Relaxed structures from a DFT study of V7Al45 (C2/m)

They can include metastable forms and reference structures, such as a clean host or a free molecule. Learned potentials proposed many of the starting structures, and made any amorphous part.

A crystal (V7Al45), relaxed in rev-vdW-DF2:
{"group": "C2/m", "cell": {"a": 20.83, "b": 7.599, "c": 11.065, "beta": 106.92}, "sites": [["Al", "2b", 0, 0.5, 0], ["Al", "4i", 0.0208, 0.5, 0.2563], ["Al", "4i", 0.0823, 0, 0.9408], ["Al", "4i", 0.0904, 0, 0.3445], ["Al", "4i", 0.1154, 0.5, 0.7278], ["Al", "4i", 0.1251, 0.5, 0.1383], ["Al", "4i", 0.1286, 0, 0.6126], ["Al", "4i", 0.207, 0.5, 0.9898], ["Al", "4i", 0.2246, 0, 0.492], ["Al", "8j", 0.0358, 0.1871, 0.7051], ["Al", "8j", 0.0453, 0.1945, 0.1224], ["Al", "8j", 0.0689, 0.3181, 0.4893], ["Al", "8j", 0.1654, 0.3059, 0.3562], ["Al", "8j", 0.1805, 0.1853, 0.8514], ["Al", "8j", 0.1899, 0.1842, 0.1212], ["Al", "8j", 0.2056, 0.3148, 0.6331], ["V", "2c", 0, 0, 0.5], ["V", "4i", 0.2492, 0.5, 0.2608], ["V", "8j", 0.0858, 0.3299, 0.9187]]}
